Relaxed point defects in Y6In2N (Fm-3m)

Each is one defect in a periodic cell, named by the atoms that it adds and removes. Nearby atoms may have rearranged, and its site needn't be the most stable one. Unless it was free, the lattice is the bulk crystal's, which may come from another functional.

One N vacancy (In12N5Y36, net moment 7.1 μB), relaxed in r2SCAN:
53
Lattice="-9.7196 -4.8598 4.8598 0 -9.7196 9.7196 -4.8598 4.8598 9.7196" pbc="T T T"
In -2.449 -2.45 2.45
Y -2.483 -0.004 4.84
Y -7.319 -4.858 4.858
Y -2.373 -4.857 4.857
N 0 -4.86 4.86
Y -4.88 -2.375 4.864
N -4.86 0 4.859
Y -4.859 0.02 7.235
In -7.272 -7.311 7.311
In -2.448 -7.269 7.269
Y -9.72 -4.857 7.264
Y -4.879 -4.86 7.344
In -7.268 -2.41 7.312
In -2.428 -2.431 7.291
Y -7.347 -9.723 9.723
Y -2.401 -9.721 9.721
Y -9.72 -7.346 9.703
Y -4.841 -7.235 9.719
Y -7.235 -4.863 9.704
N -4.86 -4.856 9.723
Y -2.485 -4.876 9.717
Y -4.857 -2.488 9.719
Y -9.719 -2.375 9.7
N -9.72 0 9.72
Y -7.343 0.02 9.723
Y -4.86 2.455 9.717
In -7.27 -12.13 12.13
Y -9.719 -9.736 12.094
In -7.292 -7.288 12.148
Y -4.863 -4.86 12.091
In -12.128 -2.452 12.13
Y -9.74 -0.005 12.095
Y -4.84 -9.715 12.204
In -2.451 -7.268 12.169
Y -9.717 -4.859 12.208
In -7.288 -2.431 12.151
Y -4.86 0.016 12.205
Y -9.719 -12.175 14.582
Y -7.236 -9.74 14.576
Y -4.861 -7.345 14.599
Y -9.723 -7.232 14.58
N -9.72 -4.863 14.576
Y -7.345 -4.857 14.596
Y -12.095 -4.844 14.583
Y -9.739 -2.485 14.58
Y -4.86 -2.374 14.596
In -12.152 -7.288 17.008
In -7.311 -7.309 16.987
Y -9.701 -4.859 16.955
Y -4.859 -4.863 17.035
Y -9.72 -9.739 17.064
Y -9.699 -7.344 19.435
Y -12.096 -9.716 19.459
